Relaxed surfaces of Hf5Ga3 (P63/mcm)

Miller indices refer to the conventional cell with roughly a = 8.0 Å, c = 5.7 Å. A slab's termination, or an adsorbate's site, needn't be the most stable one. Unless it was free, the lattice is the bulk crystal's, which may come from another functional.

A (0001) slab (24 Ga and 40 Hf atoms, net moment 13.3 μB), relaxed in r2SCAN:
64
Lattice="7.9602 0 0 0 13.7876 0 0 0 26.3581" pbc="T T F"
Hf 3.904 2.369 7.578
Hf 7.884 4.525 7.578
Ga 3.127 0.013 8.77
Ga 7.107 6.88 8.77
Ga 6.382 2.659 8.854
Ga 2.402 4.235 8.854
Ga 2.397 9.645 8.97
Ga 6.377 11.036 8.97
Hf 0.995 1.729 9.088
Hf 4.975 5.165 9.088
Hf 2.063 6.917 9.201
Hf 4.911 8.525 9.189
Hf 0.931 12.156 9.189
Hf 6.043 13.764 9.201
Hf 7.94 9.137 10.127
Hf 3.96 11.544 10.127
Hf 3.981 2.29 10.295
Hf 0.001 4.604 10.295
Ga 5.564 9.641 11.725
Ga 1.584 11.04 11.725
Hf 6.983 1.685 11.779
Ga 1.568 2.705 11.793
Ga 5.548 4.189 11.793
Hf 3.003 5.209 11.779
Ga 0.845 6.897 11.812
Hf 5.937 6.906 11.761
Hf 3.026 8.571 11.806
Hf 7.006 12.11 11.806
Hf 1.956 13.775 11.761
Ga 4.825 13.784 11.812
Hf 3.979 2.32 13.206
Hf 7.959 4.574 13.206
Hf 0.001 9.214 13.152
Hf 3.981 11.467 13.152
Ga 3.135 0.003 14.546
Ga 7.116 6.89 14.546
Hf 6.004 0.012 14.597
Hf 0.954 1.677 14.552
Ga 6.377 2.747 14.633
Ga 2.397 4.147 14.633
Hf 4.934 5.217 14.552
Hf 2.024 6.881 14.597
Hf 4.957 8.578 14.579
Ga 2.412 9.599 14.565
Ga 6.392 11.083 14.565
Hf 0.977 12.103 14.579
Hf -0.001 9.184 16.063
Hf 3.98 11.497 16.063
Hf 4 2.243 16.231
Hf 0.02 4.65 16.231
Hf 1.917 0.023 17.157
Hf 7.029 1.631 17.169
Hf 3.049 5.262 17.169
Hf 5.897 6.871 17.157
Hf 2.985 8.622 17.27
Hf 6.965 12.059 17.27
Ga 1.583 2.751 17.388
Ga 5.563 4.143 17.388
Ga 5.558 9.553 17.504
Ga 1.578 11.129 17.504
Ga 0.854 6.907 17.588
Ga 4.834 13.774 17.588
Hf 0.076 9.263 18.78
Hf 4.056 11.418 18.78

A (0001) slab (12 Ga and 20 Hf atoms, net moment 7.8 μB), relaxed in r2SCAN with the first 16 atoms held:
32
Lattice="7.9602 0 0 -3.9801 6.8938 0 0 0 24.9383" pbc="T T F"
Hf 3.98 2.298 10.34
Hf 0 4.596 10.34
Hf 1.931 0 11.759
Ga 4.836 0 11.759
Hf -0.966 1.673 11.759
Ga 1.562 2.706 11.759
Ga -2.418 4.188 11.759
Hf 3.014 5.221 11.759
Hf 3.98 2.298 13.179
Hf 0 4.596 13.179
Ga 3.124 0 14.599
Hf 6.029 0 14.599
Hf 0.966 1.673 14.599
Ga -1.562 2.706 14.599
Ga 2.418 4.188 14.599
Hf -3.014 5.221 14.599
Hf 3.98 2.298 7.607
Hf 0 4.596 7.607
Ga 3.129 0 8.856
Ga -1.564 2.71 8.856
Ga 2.416 4.184 8.856
Hf 6.023 0 9.113
Hf 0.969 1.678 9.113
Hf -3.011 5.216 9.113
Hf 3.98 2.298 16.207
Hf 0 4.596 16.207
Hf 1.914 0 17.181
Hf -0.957 1.658 17.181
Hf 3.023 5.236 17.181
Ga 4.801 0 17.419
Ga 1.58 2.736 17.419
Ga -2.4 4.158 17.419

A (11-22) slab (30 Ga and 50 Hf atoms, net moment 6 μB), relaxed in r2SCAN:
80
Lattice="9.7784 0 0 0 13.7876 0 0 0 25.5636" pbc="T T F"
Ga 0.128 0 7.589
Hf 5.027 1.642 7.939
Ga 9.142 4.218 7.908
Ga 9.142 9.57 7.908
Hf 5.027 12.145 7.939
Hf 1.386 2.409 8.062
Hf 6.335 4.555 8.124
Hf 6.335 9.233 8.124
Hf 1.386 11.378 8.062
Ga 2.833 0 8.406
Ga 3.664 4.123 8.363
Hf 9.083 6.894 8.394
Ga 3.664 9.664 8.363
Hf 3.927 6.894 8.57
Hf 8.108 1.694 8.809
Hf 8.108 12.094 8.809
Ga 6.554 6.894 9.684
Hf 1.582 5.196 9.887
Hf 1.582 8.591 9.887
Ga 6.038 2.731 10.282
Ga 6.038 11.056 10.282
Hf 0.622 0 10.426
Hf 3.21 2.123 10.376
Hf 3.21 11.665 10.376
Hf 5.813 0 10.492
Hf 8.068 4.657 10.485
Hf 8.068 9.131 10.485
Ga 0.417 2.718 10.7
Ga 0.417 11.069 10.7
Hf 4.873 5.208 11.082
Hf 4.873 8.58 11.082
Ga 9.657 6.894 11.208
Ga 3.438 0 12.175
Hf 8.179 1.676 12.244
Hf 8.179 12.111 12.244
Ga 2.768 4.158 12.465
Ga 2.768 9.629 12.465
Hf 2.491 6.894 12.697
Hf 4.889 2.376 12.782
Hf 0 4.572 12.782
Hf 0 9.216 12.782
Hf 4.889 11.412 12.782
Hf 7.287 6.894 12.866
Ga 7.011 4.158 13.099
Ga 7.011 9.629 13.099
Hf 1.6 1.676 13.32
Hf 1.6 12.111 13.32
Ga 6.34 0 13.389
Ga 0.121 6.894 14.356
Hf 4.905 5.208 14.482
Hf 4.905 8.58 14.482
Ga 9.362 2.718 14.863
Ga 9.362 11.069 14.863
Hf 3.965 0 15.071
Hf 9.156 0 15.138
Hf 1.71 4.657 15.078
Hf 1.71 9.131 15.078
Hf 6.569 2.123 15.188
Hf 6.569 11.665 15.188
Ga 3.74 2.731 15.281
Ga 3.74 11.056 15.281
Hf 8.196 5.196 15.677
Hf 8.196 8.591 15.677
Ga 3.224 6.894 15.88
Hf 1.67 1.694 16.755
Hf 1.67 12.094 16.755
Hf 5.851 6.894 16.994
Ga 6.945 0 17.158
Ga 6.114 4.123 17.201
Hf 0.695 6.894 17.17
Ga 6.114 9.664 17.201
Hf 3.444 4.555 17.439
Hf 3.444 9.233 17.439
Hf 8.392 2.409 17.502
Hf 8.392 11.378 17.502
Hf 4.752 1.642 17.624
Hf 4.752 12.145 17.624
Ga 0.636 4.218 17.655
Ga 0.636 9.57 17.655
Ga 9.65 0 17.974

A (10-10) slab (12 Ga and 20 Hf atoms, net moment 1.2 μB), relaxed in r2SCAN with the first 12 atoms held:
32
Lattice="5.679 0 0 0 7.9602 0 0 0 27.1149" pbc="T T F"
Ga 1.42 2.418 11.688
Ga 4.259 5.542 11.688
Hf 0 0 12.096
Hf 2.84 0 12.096
Hf 4.259 3.014 12.721
Hf 1.42 4.946 12.721
Ga 4.259 0.856 14.394
Hf 1.42 2.049 14.394
Hf 4.259 5.912 14.394
Ga 1.42 7.104 14.394
Hf 4.259 3.014 16.066
Hf 1.42 4.946 16.066
Ga 1.42 3.088 7.47
Ga 4.259 4.872 7.47
Hf 4.259 1.88 7.628
Hf 1.42 6.08 7.628
Hf 1.42 0.956 9.109
Hf 4.259 7.004 9.109
Hf 0 3.98 9.719
Hf 2.84 3.98 9.719
Ga 4.259 1.557 10.247
Ga 1.42 6.403 10.247
Hf 0 0 16.777
Hf 2.84 0 16.777
Ga 1.42 2.451 17.023
Ga 4.259 5.509 17.023
Ga 4.259 1.545 18.844
Ga 1.42 6.415 18.844
Hf 0 3.98 18.941
Hf 2.84 3.98 18.941
Hf 1.42 1.114 19.369
Hf 4.259 6.846 19.369

A (10-12) slab (24 Ga and 40 Hf atoms, net moment 5.4 μB), relaxed in r2SCAN:
64
Lattice="7.9602 0 0 0 14.9113 0 0 0 24.9375" pbc="T T F"
Ga 6.396 2.039 7.733
Ga 5.545 9.494 7.733
Hf 0.233 4.059 8.041
Hf 3.747 11.514 8.041
Hf 0.827 0.956 8.367
Ga 0.891 6.807 8.421
Hf 3.154 8.412 8.367
Ga 3.089 14.263 8.421
Hf 3.807 1.978 8.812
Hf 5.965 7.005 8.798
Hf 0.173 9.434 8.812
Hf 5.976 14.461 8.798
Ga 5.576 4.246 9.237
Ga 6.364 11.701 9.237
Hf 3.003 5.296 9.337
Hf 0.977 12.752 9.337
Ga 1.585 3.052 10.223
Ga 2.395 10.508 10.223
Hf 7.026 2.075 10.638
Hf 4.915 9.531 10.638
Hf 7.825 5.299 10.669
Hf 4.115 12.754 10.669
Hf 1.98 0.525 11.217
Ga 4.799 0.543 11.204
Hf 2.001 7.981 11.217
Ga 7.141 7.999 11.204
Hf 4.104 3.246 11.51
Hf 7.836 10.701 11.51
Hf 4.945 6.444 11.778
Hf 6.995 13.899 11.778
Ga 2.398 5.434 12.133
Ga 1.582 12.89 12.133
Ga 6.378 4.184 12.805
Ga 5.562 11.64 12.805
Hf 0.965 3.175 13.159
Hf 3.015 10.63 13.159
Hf 0.124 6.373 13.428
Hf 3.856 13.829 13.428
Ga 3.161 1.62 13.734
Hf 5.981 1.638 13.721
Ga 0.819 9.075 13.734
Hf 5.96 9.093 13.721
Hf 0.934 0.088 14.3
Hf 3.845 4.32 14.268
Hf 3.046 7.544 14.3
Hf 0.135 11.775 14.268
Ga 5.565 6.566 14.715
Ga 6.375 14.022 14.715
Hf 6.983 4.323 15.6
Hf 4.957 11.778 15.6
Ga 1.596 5.373 15.701
Ga 2.384 12.829 15.701
Hf 4.153 0.185 16.125
Hf 1.984 2.613 16.14
Hf 7.787 7.641 16.125
Hf 1.996 10.069 16.14
Ga 4.871 2.812 16.517
Ga 7.069 10.267 16.517
Hf 7.134 1.207 16.571
Hf 4.807 8.662 16.571
Hf 4.213 5.56 16.896
Hf 7.728 13.016 16.896
Ga 1.565 0.124 17.205
Ga 2.415 7.58 17.205

A (10-11) slab (36 Ga and 60 Hf atoms, net moment 3.9 μB), relaxed in r2SCAN:
96
Lattice="9.7784 0 0 3.2982 14.542 0 0 0 28.2144" pbc="T T F"
Hf 6.083 12.346 7.862
Hf 10.404 12.451 8.019
Ga 6.083 9.655 8.243
Hf 6.451 2.628 8.277
Hf 3.151 9.982 8.299
Ga 9.499 2.439 8.473
Ga 10.208 9.732 8.496
Ga 3.735 2.475 8.654
Hf 8.238 14.481 8.824
Hf 1.628 0.503 8.87
Ga 6.507 5.485 8.887
Ga 3.332 12.782 8.869
Hf 1.889 7.297 8.96
Hf 7.992 7.791 8.985
Hf 8.076 0.308 9.781
Hf 4.911 7.58 9.822
Hf 8.195 11.277 9.776
Hf 1.737 4.006 9.859
Hf 8.043 3.765 10.361
Ga 9.718 6.002 10.366
Hf 4.906 10.989 10.388
Ga 6.488 13.304 10.514
Hf 4.818 4.379 10.787
Hf 11.403 11.66 10.806
Ga 6.028 1.77 10.861
Ga 2.878 9.079 10.931
Ga 10.137 1.88 11.14
Hf 9.815 8.692 11.093
Hf 3.177 1.481 11.188
Ga 6.976 9.175 11.266
Hf 2.536 6.545 11.909
Hf 7.273 6.543 11.87
Hf 4.065 13.814 11.894
Hf 9.079 13.801 11.945
Ga 9.328 11.13 12.528
Ga 2.839 3.909 12.602
Hf 9.79 4.276 12.626
Hf 6.504 11.56 12.709
Ga 3.707 11.304 12.94
Hf 8.179 1.402 13.031
Ga 6.984 4.044 13
Hf 4.954 8.681 13.053
Hf 4.91 2.134 13.386
Ga 9.87 7.038 13.413
Hf 11.392 9.433 13.408
Ga 6.649 14.307 13.438
Hf 1.607 1.773 14.118
Hf 4.931 5.498 14.097
Hf 8.145 9.044 14.132
Hf 11.47 12.769 14.082
Ga 6.447 0.233 14.801
Hf 1.628 5.137 14.829
Ga 3.188 7.506 14.777
Hf 8.223 12.38 14.806
Ga 9.332 3.227 15.214
Hf 8.138 5.869 15.184
Hf 4.882 13.132 15.161
Ga 6.13 10.509 15.274
Hf 3.333 10.253 15.505
Hf 6.527 2.995 15.589
Ga 3.699 3.362 15.612
Ga 10.287 10.683 15.687
Hf 4.002 0.726 16.305
Hf 9.044 0.728 16.344
Hf 5.772 7.999 16.321
Hf 10.536 8.012 16.269
Ga 12.639 12.638 16.948
Hf 3.361 5.79 17.026
Ga 6.18 5.391 17.075
Hf 9.8 13.121 17.122
Ga 6.958 12.734 17.283
Hf 1.721 2.892 17.427
Ga 10.289 5.501 17.353
Hf 8.212 10.153 17.408
Ga 3.348 8.509 17.7
Ga 6.599 1.269 17.849
Hf 4.931 10.824 17.826
Hf 8.274 3.506 17.853
Hf 4.801 3.265 18.355
Hf 8.241 6.963 18.433
Hf 11.42 10.536 18.439
Hf 4.926 14.233 18.392
Hf 11.623 14.022 19.229
Ga 9.81 1.786 19.327
Hf 4.911 6.768 19.344
Ga 6.505 9.031 19.346
Hf 7.948 14.516 19.254
Hf 11.377 7.332 19.39
Ga 2.803 4.796 19.56
Ga 6.817 4.832 19.742
Ga 9.407 12.081 19.719
Hf 9.866 4.643 19.937
Hf 6.685 11.831 19.915
Ga 3.754 12.158 19.971
Hf 9.211 9.362 20.195
Hf 3.754 9.467 20.352

A (21-32) slab (36 Ga and 60 Hf atoms, net moment 8.3 μB), relaxed in r2SCAN:
96
Lattice="9.7784 0 0 3.1819 16.6009 0 0 0 25.879" pbc="T T F"
Hf 10.072 3.839 7.623
Hf 11.356 11.918 7.577
Ga 11.097 14.995 7.671
Ga 8.389 11.829 7.795
Hf 3.054 4.949 7.929
Hf 9.828 0.463 8.11
Ga 4.247 11.855 8.065
Ga 2.298 2.124 8.178
Hf 10.541 7.041 8.318
Hf 5.336 7.161 8.391
Ga 7.865 2.376 8.645
Hf 5.145 1.92 8.708
Hf 6.452 10.102 8.669
Hf 3.043 9.369 8.768
Hf 6.303 13.608 8.773
Ga 8.215 15.727 8.758
Ga 7.979 7.892 9.348
Ga 5.318 4.661 9.394
Hf 8.115 5.054 9.37
Hf 9.864 13.422 9.511
Hf 9.793 10.019 9.608
Hf 3.191 14.251 9.553
Ga 1.087 4.955 9.995
Hf 5.628 16.575 10.003
Hf 7.376 0.038 10.081
Ga 11.9 11.649 10.266
Ga 7.711 11.87 10.539
Hf 9.772 2.391 10.605
Hf 3.248 3.196 10.592
Hf 3.132 6.651 10.579
Ga 4.899 8.742 10.659
Hf 4.93 11.532 10.763
Ga 4.813 0.875 11.338
Hf 6.483 6.423 11.281
Hf 7.956 14.57 11.284
Hf 6.535 2.999 11.433
Hf 9.718 7.263 11.474
Ga 5.174 14.257 11.453
Ga 10.781 14.546 11.884
Hf 2.295 9.592 12.048
Hf 7.296 9.567 11.967
Ga 8.587 4.694 12.177
Hf 3.145 16.184 12.408
Ga 1.78 1.641 12.495
Hf 9.678 11.905 12.478
Ga 4.421 4.955 12.56
Hf 3.086 12.763 12.609
Hf 1.612 4.462 12.656
Hf 4.81 7.701 13.223
Ga 2.001 7.207 13.319
Hf 6.518 16.001 13.27
Hf 6.522 0.257 13.401
Ga 4.642 10.521 13.384
Hf 6.459 12.58 13.471
Ga 7.613 7.469 13.702
Hf 4.127 2.571 13.831
Hf 8.904 2.595 13.912
Ga 8.602 14.217 13.995
Hf 6.482 4.9 14.405
Hf 9.666 9.164 14.446
Ga 4.43 14.507 14.426
Ga 11.388 11.287 14.541
Hf 9.718 5.74 14.598
Hf 11.427 14.194 14.595
Hf 1.492 0.631 15.116
Ga 1.523 3.421 15.22
Ga 8.49 0.293 15.34
Hf 3.29 5.512 15.3
Hf 3.174 8.967 15.287
Hf 6.428 9.771 15.274
Ga 4.3 0.514 15.613
Hf 8.824 12.125 15.798
Ga 5.335 7.208 15.884
Hf 3.976 12.189 15.876
Hf 6.408 2.144 16.271
Hf 6.413 14.513 16.326
Hf 9.518 15.341 16.368
Ga 8.221 4.271 16.531
Hf 8.086 7.109 16.509
Ga 10.883 7.502 16.485
Hf 3.379 2.793 17.111
Ga 11.168 13.036 17.121
Hf 3.301 15.156 17.106
Hf 9.748 2.061 17.21
Ga 8.335 9.787 17.234
Hf 11.055 10.243 17.171
Hf 1.086 5.002 17.488
Hf 5.66 5.122 17.561
Ga 4.124 10.039 17.701
Ga 2.175 0.308 17.814
Hf 6.373 11.7 17.769
Hf 3.368 7.214 17.95
Ga 7.811 0.334 18.084
Ga 8.286 13.769 18.207
Hf 4.845 0.245 18.301
Hf 6.128 8.324 18.256

A (21-31) slab (30 Ga and 50 Hf atoms, net moment 13.3 μB), relaxed in r2SCAN:
80
Lattice="9.7784 0 0 3.3564 13.4576 0 0 0 26.1663" pbc="T T F"
Hf 6.576 2.899 7.715
Ga 8.288 12.392 7.663
Hf 9.892 2.409 8.012
Hf 5.011 8.051 8.052
Ga 10.87 5.052 8.19
Ga 7.917 8.153 8.228
Ga 5.259 5.319 8.312
Hf 7.551 0.043 8.439
Hf 2.406 0.093 8.501
Ga 2.324 8.527 8.493
Hf 9.949 10.29 8.468
Hf 3.213 3.338 8.677
Hf 8.044 5.177 8.651
Hf 6.533 10.452 8.876
Hf 3.402 11.187 8.93
Ga 4.974 1.215 9.145
Hf 9.914 7.085 9.816
Ga 8.106 2.618 9.972
Hf 3.336 6.346 10.052
Hf 8.285 12.124 10.469
Hf 6.51 7.289 10.649
Ga 4.464 9.126 10.585
Ga 11.139 11.93 10.612
Hf 9.855 0.634 10.687
Hf 5.699 3.971 10.697
Hf 10.685 3.974 10.713
Ga 8.542 9.381 10.759
Ga 5.454 12.209 10.808
Hf 11.37 9.2 11.137
Hf 3.267 1.574 11.305
Hf 6.55 0.834 11.477
Ga 8.277 5.366 11.476
Ga 11.397 6.589 12.204
Hf 3.38 11.048 12.38
Hf 6.625 10.228 12.552
Hf 8.148 2.809 12.745
Ga 1.188 2.375 12.929
Hf 3.322 4.592 12.98
Ga 7.836 13.103 13.039
Ga 5.357 2.779 13.127
Hf 4.23 7.947 13.091
Hf 8.963 7.935 13.075
Ga 8.648 0.049 13.238
Hf 9.871 11.29 13.186
Hf 5.045 13.073 13.421
Hf 6.568 5.654 13.615
Hf 9.813 4.834 13.786
Ga 11.574 9.293 13.962
Hf 3.287 1.59 14.689
Ga 4.916 10.516 14.69
Hf 6.57 0.85 14.862
Hf 1.823 6.682 15.03
Ga 7.739 3.673 15.358
Ga 4.651 6.5 15.407
Hf 9.76 1.79 15.479
Hf 6.683 8.593 15.517
Hf 7.494 11.911 15.469
Hf 12.286 11.908 15.453
Ga 2.054 3.951 15.554
Ga 8.729 6.756 15.582
Hf 4.908 3.758 15.697
Hf 9.857 9.536 16.114
Ga 5.087 13.264 16.194
Hf 3.278 8.797 16.35
Ga 4.863 1.209 17.021
Hf 9.791 4.695 17.237
Hf 6.66 5.43 17.29
Hf 5.149 10.705 17.515
Hf 9.98 12.543 17.489
Hf 7.431 2.331 17.666
Hf 2.285 2.382 17.728
Hf 3.244 5.591 17.698
Ga 10.868 7.355 17.673
Ga 5.276 7.729 17.939
Ga 7.934 10.563 17.854
Ga 12.101 10.83 17.977
Hf 8.182 7.831 18.114
Hf 9.723 0.015 18.154
Ga 4.905 3.49 18.504
Hf 6.617 12.983 18.451
